Relaxed structures: amorphous Si51Ti25La18Zr6 oxide

A learned potential made each cell by melting and quenching, and DFT then relaxed it at 0 K.

A cell of the glass, with its volume free (La6O67Si18Ti9Zr2), relaxed in r2SCAN+rVV10:
102
Lattice="11.2246 0 0 0 11.2246 0 0 0 11.2246" pbc="T T T"
O 8.497 6.559 0.063
O 4.651 2.729 0.17
O 1.574 3.249 0.312
Ti 2.749 1.963 0.725
O 10.826 7.572 0.869
La 11.156 9.781 0.922
O 4.274 9.934 0.873
O 3.941 7.322 1.136
Si 3.128 8.766 1.093
Si 3.708 5.726 1.217
O 1.44 0.738 1.275
Si 9.454 6.923 1.33
O 5.064 4.836 1.433
O 5.515 0.875 1.461
O 6.723 9.828 1.749
O 7.228 2.845 1.801
O 9.765 1.576 2.022
Ti 5.352 2.718 2.05
Si 5.297 10.598 1.991
O 8.701 8.095 2.222
O 3.488 2.295 2.347
O 2.545 5.411 2.272
O 9.639 5.635 2.337
O 2.371 8.948 2.485
Si 8.419 2.205 2.677
Zr 0.378 1.438 2.815
Si 7.456 8.898 2.831
O 0.877 3.36 2.926
O 0.045 10.691 3.345
Si 1.828 4.533 3.429
O 6.306 7.867 3.383
O 7.634 1.042 3.474
O 4.772 10.467 3.497
Si 8.959 4.976 3.646
O 9.023 3.367 3.673
O 7.425 5.452 3.677
O 5.42 3.086 3.949
O 8.026 9.751 4.084
O 0.902 5.543 4.294
La 3.663 8.404 4.35
O 4.96 6.006 4.416
Si 6.486 6.565 4.365
O 2.937 4.055 4.515
Si 7.806 0.024 4.692
O 1.441 1.337 4.754
O 1.183 8.233 5.03
Ti 4.624 4.246 5.071
O 9.674 5.467 5.071
Zr 0.78 10.243 5.156
La 4.194 0.775 5.433
O 9.081 0.516 5.547
O 2.756 10.267 5.453
O 6.493 0.165 5.618
Si 0 5.161 5.571
O 7.076 7.01 5.771
O 0.21 3.673 6.163
O 3.025 7.015 6.333
O 10.407 9.477 6.262
Ti 0.921 1.947 6.361
O 4.247 2.917 6.496
Si 1.493 7.512 6.472
O 11.186 0.472 6.647
O 5.361 9.098 6.563
O 0.298 6.34 6.677
La 9.001 7.595 6.742
Si 9.593 10.814 6.829
O 5.315 5.022 6.879
O 8.163 9.829 6.927
Ti 6.365 10.371 7.269
O 2.266 1.42 7.529
O 5.15 0.453 7.726
O 1.276 8.572 7.66
Si 4.583 3.867 7.765
La 4.905 7.252 7.858
O 9.479 0.175 8.348
O 3.241 4.535 8.423
O 7.625 7.307 8.571
O 8.549 4.622 8.881
O 5.4 3.244 9.018
O 3.919 9.353 8.968
Si 1.781 0.999 9.057
O 2.677 6.998 9.189
Ti 2.258 9.023 9.208
O 7.088 10.523 9.223
O 0.639 2.172 9.318
O 1.3 10.714 9.267
Si 2.482 5.464 9.527
O 0.972 4.874 9.653
Si 8.546 11.193 9.664
O 5.705 5.947 9.818
Ti 7.622 6.03 9.786
La 5.357 0.765 9.954
O 8.007 1.549 9.974
O 2.992 1.241 10.135
Ti 8.554 3.311 10.122
Si 0.516 3.456 10.327
Ti 5.396 4.315 10.683
O 10.208 3.503 10.832
O 9.373 10.523 10.849
O 7.186 4.206 10.95
O 3.348 5.171 10.92
O 2.037 8.885 11.127

A cell of the glass, with its volume free (La6O63Si17Ti8Zr2), relaxed in r2SCAN+rVV10:
96
Lattice="10.9545 0 0 0 10.9545 0 0 0 10.9545" pbc="T T T"
Si 8.004 5.01 0.016
Si 8.106 0.668 0.163
O 4.361 2.566 0.229
O 9.127 3.925 0.466
O 6.92 1.677 0.599
O 4.575 5.481 0.585
O 3.741 10.219 0.701
Si 4.264 8.756 1.026
O 1.552 0.761 1.162
O 7.648 6.083 1.19
O 10.586 9.143 1.322
Si 1 2.284 1.434
O 0.858 6.383 1.529
O 8.728 0.122 1.585
Ti 1.118 8.071 1.638
O 3.16 7.879 1.849
O 5.662 8.838 1.924
O 2.315 3.049 1.973
La 3.955 1.278 2.09
La 2.93 5.267 2.09
Si 9.484 9.761 2.318
O 8.361 8.564 2.394
O 10.733 2.531 2.497
O 6.103 0.295 3.009
La 7.753 2.075 3.032
O 5.614 3.16 3.063
Zr 8.127 6.644 3.2
O 9.142 4.863 3.278
Si 5.613 9.765 3.348
O 1.288 8.375 3.479
O 3.958 9.949 3.526
O 10.152 10.366 3.639
Ti 10.552 3.922 3.854
O 1.416 4.636 3.955
O 6.428 6.124 4.023
Ti 2.96 8.465 4.025
O 3.828 6.753 4.143
O 3.856 2.157 4.609
Si 5.17 3.124 4.611
O 6.116 8.92 4.619
O 1.359 1.334 4.671
O 8.187 0.651 4.832
Ti 10.46 0.809 4.837
O 9.652 2.618 4.791
Si 5.102 6.122 4.927
O 9.088 7.209 4.859
O 4.689 4.564 5.205
O 6.486 2.536 5.421
Si 2.573 1.814 5.635
O 10.695 4.658 5.745
Ti 1.502 4.794 5.765
O 2.643 8.816 5.773
Si 7.267 1.169 6.06
Si 9.463 7.859 6.269
O 10.613 0.308 6.443
O 2.199 3.222 6.378
O 5.321 6.91 6.367
O 0.039 8.417 6.395
O 6.148 0.104 6.506
O 1.872 6.425 6.481
O 3.222 0.772 6.664
Si 1.592 8.008 6.692
Zr 6.277 9.014 6.682
O 8.406 9.041 6.681
La 8.808 3.909 6.998
O 8.166 1.636 7.31
O 6.886 5.033 7.267
O 9.426 6.649 7.421
Si 6.037 6.253 7.775
O 4.862 9.548 7.985
Ti 4.349 0.332 8.05
O 1.906 8.337 8.246
O 6.745 7.618 8.298
La 9.534 10.709 8.354
O 5.489 1.638 8.786
O 9.97 3.614 8.878
O 4.905 5.866 8.857
Si 9.665 6.964 9.007
O 3.099 0.346 9.356
O 0.231 6.654 9.437
O 9.299 8.473 9.394
Si 1.596 7.504 9.588
O 0.45 10.855 9.611
O 8.609 6.049 9.84
O 2.677 6.386 10.001
O 7.65 10.436 10.161
O 9.246 1.53 10.325
Ti 5.794 2.616 10.273
Si 9.992 3.021 10.34
O 6.804 4.212 10.273
Si 4.276 6.347 10.255
Ti 1.896 10.667 10.516
O 4.789 7.909 10.642
La 7.348 8.221 10.726
O 1.67 8.654 10.744
O 0.519 2.867 10.949

A cell of the glass, with its volume free (La6O63Si17Ti8Zr2), relaxed in r2SCAN+rVV10:
96
Lattice="10.9087 0 0 0 10.9087 0 0 0 10.9087" pbc="T T T"
Ti 6.831 9.927 0.174
O 7.611 1.767 0.325
O 10.775 2.229 0.31
Si 9.867 8.869 0.377
Ti 5.985 6.623 0.633
O 7.405 5.676 0.741
O 5.132 10.142 0.945
O 0.121 9.834 1.05
Si 3.783 0.09 1.071
O 4.627 5.434 1.155
O 2.349 3.82 1.262
O 9.407 7.844 1.486
La 9.359 1.104 1.564
O 2.643 10.062 1.79
O 4.052 1.297 2.197
O 7.611 10.252 2.173
O 6.272 7.443 2.297
Si 1.142 9.749 2.29
Si 1.7 3.807 2.717
La 4.967 3.884 2.718
La 8.355 6.414 2.743
O 0.284 4.628 3.128
O 1.143 8.378 3.168
O 0.471 10.902 3.232
O 7.217 1.775 3.301
O 1.287 2.313 3.253
O 7.286 4.373 3.307
O 2.844 4.339 3.736
Si 4.247 0.79 3.769
O 5.358 10.526 3.755
Ti 7.268 10.796 3.793
Si 7.714 3.071 4.146
Si 1.312 1.005 4.199
O 9.363 3.075 4.19
O 2.802 0.352 4.337
La 5.194 8.017 4.299
O 8.918 0.51 4.628
O 4.769 2.051 4.618
Si 10.496 4.183 4.555
O 5.068 5.432 4.648
Si 1.52 8.155 4.744
O 3.019 7.622 4.877
O 7.551 9.26 4.935
O 9.614 5.464 5.143
O 0.749 6.876 5.434
O 7.214 6.891 5.354
O 1.073 9.51 5.503
O 0.653 1.276 5.646
O 6.908 3.21 5.57
O 0.694 3.895 5.694
La 3.028 5.278 5.828
Si 7.822 8.197 6.125
O 4.919 9.605 6.083
Zr 6.368 5.21 6.243
Si 10.297 6.497 6.246
Ti 8.833 0.737 6.375
O 9.366 7.796 6.396
O 6.943 0.579 6.585
Zr 5.154 2.216 6.644
O 3.025 2.474 6.556
Ti 1.328 2.526 6.922
O 9.081 2.436 7.007
Si 0.673 9.973 7.019
O 5.177 6.734 7.109
O 4.925 4.089 7.191
O 10.056 10.521 7.165
Ti 5.754 10.215 7.405
O 7.065 8.615 7.525
O 7.845 4.795 7.59
O 10.652 5.817 7.665
O 1.836 10.886 7.738
O 0.773 8.524 7.762
O 4.519 0.706 7.889
O 2.068 4.505 7.925
Si 8.277 3.339 8.124
O 0.627 2.321 8.618
O 6.917 2.499 8.58
Si 0.94 5.379 8.676
Ti 5.542 7.6 8.659
O 4.539 9.156 8.675
Ti 3.184 10.531 8.987
O 1.739 6.668 9.274
Si 1.11 8.173 9.298
O 9.219 3.391 9.418
O 6.394 0.186 9.692
O 5.024 6.297 9.742
Si 10.738 3.035 9.855
O 2.194 9.21 9.852
O 0.511 4.538 9.985
Si 6.502 1.835 10.073
O 10.606 8.117 10.063
La 3.609 4.311 10.248
O 6.554 8.266 10.391
O 3.275 0.622 10.528
O 5.189 2.673 10.519
O 8.769 9.975 10.83

A cell of the glass, with its volume free (La6O63Si17Ti8Zr2), relaxed in r2SCAN+rVV10:
96
Lattice="10.7985 0 0 0 10.7985 0 0 0 10.7985" pbc="T T T"
O 10.11 0.736 0.225
O 4.447 1.5 0.262
O 7.523 1.562 0.323
La 5.704 10.151 0.281
Si 4.993 6.767 0.467
O 8.015 9.872 0.669
Si 8.87 4.467 0.947
Si 8.684 0.543 0.989
O 6.272 7.594 0.982
O 9.313 6.025 1.161
Zr 8.329 7.886 1.152
O 10.166 3.55 1.347
La 5.409 3.423 1.381
O 1.458 6.779 1.354
O 4.067 5.829 1.465
O 10.392 8.436 1.458
O 2.009 4.182 1.722
O 7.475 4.152 1.695
La 1.018 10.691 1.835
Si 2.499 5.72 1.92
O 3.412 10.535 1.966
Si 0.598 3.562 2.423
O 6.005 10.665 2.54
O 8.989 0.53 2.57
Si 4.494 0.286 3.02
O 0.937 2.081 2.977
O 8.271 8.052 3.051
O 4.558 1.944 3.252
O 2.465 6.234 3.442
La 10.66 7.095 3.469
O 0.22 4.503 3.689
O 0.893 9.41 3.747
O 4.736 4.794 4.099
La 7.861 10.067 4.16
O 4.304 10.336 4.459
Ti 3.389 5.711 4.893
Zr 4.556 2.987 5.089
O 6.66 3 5.144
O 9.663 8.711 5.112
Si 0.117 9.719 5.133
O 10.25 0.405 5.356
O 2.774 1.454 5.441
La 0.749 2.706 5.406
O 2.775 4.127 5.508
O 1.636 6.757 5.691
O 7.003 6.911 5.668
Si 3.75 0.213 5.836
O 9.845 6.146 5.8
O 4.189 7.252 5.787
O 9.189 2.476 6.188
O 5.04 1.165 6.321
Si 7.734 3.184 6.32
O 1.18 9.579 6.307
Si 8.307 6.264 6.441
Si 5.647 7.352 6.528
Si 0.421 6.352 6.73
O 7.736 10.756 6.673
O 7.937 4.744 6.771
Ti 2.34 8.313 6.808
O 5.911 8.919 6.866
O 3.471 9.852 6.878
Ti 9.545 0.664 7.185
O 4.832 3.679 7.158
O 0.745 4.891 7.412
O 7.127 2.505 7.691
O 8.58 7.202 7.708
O 0.586 7.574 7.73
Si 6.721 10.038 7.722
O 0.485 1.242 7.775
O 5.513 6.316 7.772
Ti 5.202 2.012 8.015
O 9.753 9.792 7.996
O 3.069 7.891 8.448
O 3.496 1.813 8.643
Si 8.948 8.515 8.58
O 5.931 0.313 8.666
Ti 4.837 4.861 8.65
O 9.124 1.636 8.861
O 3.018 4.845 8.933
O 7.45 9.155 8.898
Si 1.375 4.772 8.955
Ti 0.205 1.681 9.509
Ti 7.705 2.652 9.545
O 0.788 3.369 9.497
O 5.787 3.247 9.551
Si 2.978 8.731 9.791
O 3.584 10.234 9.753
O 0.777 5.943 9.858
Si 3.278 1.041 10.046
O 9.452 7.919 9.986
O 8.582 4.087 10.144
O 5.46 5.588 10.292
O 1.495 8.868 10.403
O 1.749 1.095 10.527
Ti 0.349 7.476 10.788
O 4.046 8.007 10.796
